Relaxed structures from a DFT study of one Bi atom on free-standing pristine monolayer h-BN

They can include metastable forms and reference structures, such as a clean host or a free molecule. Learned potentials proposed many of the starting structures, and made any amorphous part.

A slab (36 B, 1 Bi and 36 N atoms, net moment 1 μB), relaxed in r2SCAN+rVV10:
73
Lattice="14.9964 0 0 -7.4982 12.9873 0 0 0 14" pbc="T T F"
N 13.745 0.721 5.229
B 0 1.444 5.245
B 12.494 1.444 5.245
B 6.247 12.263 5.244
N 1.248 0.721 5.257
N 3.748 0.721 5.28
N 6.247 0.721 5.286
N 8.746 0.721 5.279
N 11.246 0.721 5.257
B 2.498 1.443 5.271
B 4.997 1.442 5.285
B 7.497 1.442 5.284
B 9.996 1.443 5.271
N -0.001 2.886 5.255
N 2.498 2.885 5.275
N 4.997 2.885 5.286
N 7.497 2.885 5.286
N 9.996 2.885 5.275
N 12.495 2.886 5.255
B -1.251 3.607 5.261
B 1.249 3.607 5.27
B 3.748 3.607 5.283
B 6.247 3.607 5.287
B 8.746 3.607 5.283
B 11.245 3.607 5.27
N -1.251 5.05 5.274
N 1.248 5.05 5.279
N 3.748 5.05 5.285
N 6.247 5.05 5.287
N 8.746 5.05 5.285
N 11.246 5.05 5.278
B -2.501 5.771 5.279
B -0.001 5.771 5.279
B 2.498 5.772 5.284
B 4.997 5.771 5.286
B 7.497 5.771 5.286
B 9.996 5.772 5.283
N -2.501 7.214 5.284
N -0.001 7.214 5.285
N 2.498 7.214 5.285
N 4.997 7.214 5.284
N 7.497 7.214 5.284
N 9.996 7.214 5.285
B -3.751 7.936 5.285
B -1.251 7.936 5.286
B 1.248 7.936 5.285
B 3.748 7.936 5.283
B 6.247 7.936 5.281
B 8.746 7.936 5.283
N -3.751 9.379 5.284
N -1.251 9.379 5.287
N 1.248 9.379 5.284
N 3.748 9.379 5.278
N 6.247 9.379 5.272
N 8.746 9.379 5.277
B -5 10.1 5.279
B -2.501 10.101 5.286
B -0.002 10.101 5.286
B 2.498 10.1 5.279
B 4.997 10.1 5.268
B 7.497 10.1 5.268
N -5.001 11.544 5.274
N -2.501 11.544 5.285
N -0.002 11.544 5.285
N 2.498 11.544 5.274
N 4.997 11.543 5.253
N 7.497 11.543 5.252
B -6.25 12.265 5.261
B -3.751 12.265 5.28
B -1.251 12.265 5.286
B 1.248 12.265 5.28
B 3.747 12.265 5.261
Bi 13.765 0.606 8.771

A slab (36 B, 1 Bi and 36 N atoms, net moment 1 μB), relaxed in r2SCAN+rVV10:
73
Lattice="14.9964 0 0 -7.4982 12.9873 0 0 0 14" pbc="T T F"
N 1.25 0.725 5.196
N 3.749 0.725 5.225
N 6.248 0.725 5.24
N 8.748 0.725 5.239
N 11.247 0.725 5.223
N 13.746 0.725 5.193
B 0 1.447 5.2
B 2.5 1.446 5.215
B 4.999 1.446 5.235
B 7.498 1.446 5.241
B 9.997 1.446 5.234
B 12.496 1.447 5.213
N 0 2.889 5.214
N 2.499 2.889 5.224
N 4.999 2.889 5.237
N 7.498 2.889 5.243
N 9.997 2.889 5.237
N 12.497 2.889 5.223
B -1.25 3.611 5.223
B 1.25 3.611 5.224
B 3.749 3.611 5.234
B 6.248 3.611 5.241
B 8.748 3.611 5.241
B 11.247 3.611 5.233
N -1.25 5.054 5.232
N 1.249 5.054 5.232
N 3.749 5.054 5.237
N 6.248 5.054 5.241
N 8.748 5.054 5.242
N 11.247 5.054 5.238
B -2.5 5.775 5.237
B 0 5.775 5.235
B 2.499 5.775 5.236
B 4.999 5.775 5.239
B 7.498 5.775 5.24
B 9.997 5.775 5.24
N -2.5 7.218 5.239
N 0 7.218 5.239
N 2.499 7.218 5.238
N 4.999 7.218 5.236
N 7.498 7.218 5.235
N 9.997 7.218 5.238
B -3.749 7.94 5.237
B -1.25 7.94 5.24
B 1.249 7.94 5.239
B 3.749 7.94 5.236
B 6.248 7.94 5.231
B 8.748 7.94 5.232
N -3.75 9.383 5.233
N -1.25 9.383 5.241
N 1.25 9.383 5.24
N 3.749 9.383 5.231
N 6.248 9.383 5.22
N 8.748 9.383 5.221
B -4.999 10.104 5.223
B -2.5 10.104 5.236
B 0 10.104 5.241
B 2.499 10.104 5.235
B 4.999 10.104 5.221
B 7.498 10.104 5.209
N -4.999 11.547 5.214
N -2.5 11.548 5.235
N 0 11.547 5.241
N 2.499 11.548 5.233
N 4.999 11.547 5.211
N 7.498 11.547 5.187
B -6.248 12.269 5.198
B -3.749 12.269 5.225
B -1.25 12.269 5.239
B 1.249 12.269 5.238
B 3.749 12.269 5.222
B 6.248 12.269 5.196
Bi 7.422 12.762 8.813

A slab (36 B, 1 Bi and 36 N atoms, net moment 1 μB), relaxed in r2SCAN+rVV10:
73
Lattice="14.9964 0 0 -7.4982 12.9873 0 0 0 14" pbc="T T F"
N 1.234 0.712 5.189
N 3.733 0.713 5.212
N 6.233 0.713 5.229
N 8.732 0.713 5.234
N 11.232 0.713 5.228
N 13.731 0.713 5.208
B -0.016 1.434 5.193
B 2.484 1.434 5.197
B 4.983 1.434 5.221
B 7.482 1.434 5.232
B 9.982 1.434 5.231
B 12.481 1.434 5.218
N -0.016 2.877 5.187
N 2.484 2.877 5.194
N 4.983 2.877 5.22
N 7.482 2.877 5.231
N 9.982 2.877 5.23
N 12.481 2.877 5.216
B -1.266 3.599 5.207
B 1.234 3.599 5.196
B 3.734 3.599 5.212
B 6.233 3.599 5.228
B 8.732 3.599 5.232
B 11.231 3.599 5.225
N -1.266 5.042 5.217
N 1.234 5.042 5.211
N 3.733 5.042 5.221
N 6.233 5.042 5.23
N 8.732 5.042 5.232
N 11.231 5.042 5.227
B -2.515 5.763 5.226
B -0.016 5.763 5.219
B 2.484 5.763 5.221
B 4.983 5.763 5.228
B 7.482 5.763 5.232
B 9.982 5.763 5.231
N -2.515 7.206 5.23
N -0.016 7.206 5.228
N 2.484 7.206 5.229
N 4.983 7.206 5.232
N 7.482 7.206 5.233
N 9.982 7.206 5.232
B -3.765 7.928 5.232
B -1.266 7.928 5.231
B 1.234 7.928 5.231
B 3.733 7.928 5.233
B 6.233 7.928 5.233
B 8.732 7.928 5.232
N -3.765 9.371 5.231
N -1.266 9.371 5.234
N 1.234 9.371 5.235
N 3.733 9.371 5.235
N 6.233 9.371 5.232
N 8.732 9.371 5.229
B -5.015 10.092 5.227
B -2.515 10.092 5.232
B -0.016 10.092 5.235
B 2.484 10.092 5.235
B 4.983 10.092 5.232
B 7.482 10.092 5.227
N -5.015 11.535 5.219
N -2.515 11.535 5.229
N -0.016 11.535 5.235
N 2.484 11.535 5.235
N 4.983 11.535 5.229
N 7.482 11.535 5.218
B -6.264 12.256 5.209
B -3.765 12.257 5.22
B -1.266 12.257 5.231
B 1.234 12.257 5.235
B 3.733 12.257 5.231
B 6.233 12.257 5.219
Bi 1.044 2.082 8.813

A slab (36 B, 1 Bi and 36 N atoms, net moment 1 μB), relaxed in r2SCAN+rVV10:
73
Lattice="14.9964 0 0 -7.4982 12.9873 0 0 0 14" pbc="T T F"
B 0.008 1.413 5.248
N 0.008 2.857 5.23
B -1.244 3.579 5.244
B 1.259 3.58 5.244
N 1.258 0.693 5.259
N 3.757 0.693 5.274
N 6.256 0.693 5.283
N 8.756 0.693 5.283
N 11.255 0.693 5.274
N 13.755 0.693 5.26
B 2.507 1.414 5.262
B 5.007 1.414 5.278
B 7.506 1.414 5.284
B 10.005 1.414 5.278
B 12.504 1.414 5.262
N 2.507 2.857 5.254
N 5.007 2.857 5.277
N 7.506 2.857 5.283
N 10.005 2.857 5.276
N 12.504 2.857 5.252
B 3.757 3.579 5.268
B 6.256 3.579 5.282
B 8.756 3.579 5.281
B 11.255 3.579 5.267
N -1.242 5.022 5.253
N 1.258 5.022 5.253
N 3.757 5.022 5.273
N 6.256 5.022 5.283
N 8.756 5.022 5.282
N 11.255 5.022 5.271
B -2.492 5.744 5.268
B 0.008 5.744 5.259
B 2.508 5.744 5.268
B 5.007 5.743 5.281
B 7.506 5.743 5.284
B 10.005 5.744 5.28
N -2.492 7.186 5.277
N 0.008 7.186 5.273
N 2.507 7.186 5.278
N 5.007 7.186 5.284
N 7.506 7.186 5.286
N 10.005 7.186 5.283
B -3.742 7.908 5.282
B -1.242 7.908 5.278
B 1.258 7.908 5.279
B 3.757 7.908 5.284
B 6.256 7.908 5.286
B 8.756 7.908 5.286
N -3.741 9.351 5.285
N -1.242 9.351 5.284
N 1.257 9.351 5.285
N 3.757 9.351 5.286
N 6.256 9.351 5.286
N 8.756 9.351 5.285
B -4.991 10.072 5.284
B -2.492 10.072 5.285
B 0.008 10.072 5.286
B 2.507 10.072 5.286
B 5.007 10.072 5.285
B 7.506 10.072 5.284
N -4.991 11.515 5.28
N -2.492 11.515 5.284
N 0.008 11.515 5.287
N 2.507 11.516 5.285
N 5.007 11.515 5.281
N 7.506 11.515 5.277
B -6.241 12.237 5.273
B -3.741 12.237 5.28
B -1.242 12.237 5.285
B 1.257 12.237 5.285
B 3.757 12.237 5.281
B 6.256 12.237 5.274
Bi -0.029 3.159 8.77

A slab (36 B, 1 Bi and 36 N atoms, net moment 1 μB), relaxed in r2SCAN+rVV10:
73
Lattice="14.9964 0 0 -7.4982 12.9873 0 0 0 14" pbc="T T F"
Bi 1.304 0.713 5.231
N 3.747 0.722 8.745
N 6.246 0.722 8.719
N 8.746 0.722 8.712
N 11.245 0.722 8.719
N 13.744 0.722 8.743
B 4.997 1.443 8.728
B 7.496 1.443 8.714
B 9.995 1.443 8.713
B 12.494 1.443 8.727
N -0.002 2.886 8.74
N 2.497 2.886 8.743
N 4.997 2.886 8.724
N 7.496 2.886 8.712
N 9.995 2.886 8.712
N 12.495 2.886 8.722
B -1.253 3.608 8.726
B 1.247 3.608 8.736
B 3.747 3.608 8.728
B 6.246 3.608 8.715
B 8.746 3.608 8.71
B 11.245 3.608 8.714
N -1.252 5.051 8.718
N 1.247 5.051 8.723
N 3.747 5.051 8.719
N 6.246 5.051 8.712
N 8.746 5.051 8.709
N 11.245 5.051 8.711
B -2.502 5.772 8.713
B -0.002 5.772 8.717
B 2.497 5.772 8.718
B 4.997 5.772 8.714
B 7.496 5.772 8.71
B 9.995 5.772 8.71
N -2.502 7.215 8.712
N -0.002 7.215 8.712
N 2.497 7.215 8.713
N 4.996 7.215 8.712
N 7.496 7.215 8.712
N 9.995 7.215 8.712
B -3.752 7.937 8.714
B -1.252 7.937 8.712
B 1.247 7.937 8.712
B 3.747 7.937 8.712
B 6.246 7.937 8.714
B 8.746 7.937 8.715
N -3.752 9.38 8.719
N -1.252 9.38 8.713
N 1.247 9.38 8.711
N 3.747 9.38 8.713
N 6.246 9.38 8.72
N 8.746 9.38 8.724
B -5.001 10.101 8.728
B -2.502 10.101 8.718
B -0.002 10.101 8.712
B 2.497 10.101 8.712
B 4.996 10.101 8.719
B 7.496 10.101 8.729
N -5.001 11.544 8.743
N -2.502 11.544 8.724
N -0.003 11.544 8.713
N 2.497 11.544 8.713
N 4.997 11.544 8.724
N 7.496 11.544 8.745
B -3.751 12.266 8.737
B -1.252 12.266 8.719
B 1.247 12.266 8.712
B 3.747 12.266 8.718
B 6.246 12.266 8.737
N 1.247 0.722 8.769
B -0.004 1.444 8.753
B 2.499 1.444 8.753
B -6.251 12.264 8.754

A slab (36 B and 36 N atoms), relaxed in r2SCAN+rVV10:
72
Lattice="14.9964 0 0 -7.4982 12.9873 0 0 0 14" pbc="T T F"
N 1.248 0.721 13.976
N 3.748 0.721 13.988
N 6.247 0.721 13.994
N 8.746 0.721 13.988
N 11.246 0.721 13.976
N 13.745 0.721 13.971
B -0.002 1.442 13.973
B 2.498 1.442 13.983
B 4.997 1.442 13.993
B 7.497 1.442 13.992
B 9.996 1.442 13.983
B 12.496 1.442 13.973
N -0.001 2.885 13.976
N 2.498 2.885 13.985
N 4.997 2.885 13.995
N 7.497 2.885 13.995
N 9.996 2.885 13.985
N 12.496 2.885 13.976
B -1.251 3.607 13.979
B 1.248 3.607 13.983
B 3.748 3.607 13.992
B 6.247 3.607 13.997
B 8.746 3.607 13.992
B 11.246 3.607 13.983
N -1.251 5.05 13.986
N 1.248 5.05 13.989
N 3.748 5.05 13.995
N 6.247 5.05 13.999
N 8.746 5.05 13.995
N 11.246 5.05 13.989
B -2.501 5.771 13.99
B -0.001 5.771 13.99
B 2.498 5.771 13.994
B 4.997 5.771 13.998
B 7.497 5.771 13.998
B 9.996 5.771 13.994
N -2.501 7.214 13.996
N -0.001 7.214 13.995
N 2.498 7.214 13.996
N 4.997 7.215 13.997
N 7.497 7.215 13.997
N 9.996 7.215 13.996
B -3.751 7.936 13.996
B -1.251 7.936 13.997
B 1.248 7.936 13.996
B 3.748 7.936 13.995
B 6.247 7.936 13.994
B 8.746 7.936 13.995
N -3.751 9.379 13.996
N -1.251 9.379 13.998
N 1.248 9.379 13.996
N 3.748 9.379 13.991
N 6.247 9.379 13.988
N 8.746 9.379 13.991
B -5 10.101 13.991
B -2.501 10.101 13.997
B -0.002 10.101 13.997
B 2.498 10.101 13.991
B 4.997 10.101 13.985
B 7.497 10.101 13.985
N -5 11.544 13.986
N -2.501 11.544 13.995
N -0.002 11.544 13.995
N 2.498 11.544 13.986
N 4.997 11.544 13.978
N 7.497 11.544 13.978
B -6.25 12.265 13.979
B -3.751 12.265 13.99
B -1.251 12.265 13.995
B 1.248 12.265 13.989
B 3.748 12.265 13.979
B 6.247 12.265 13.974
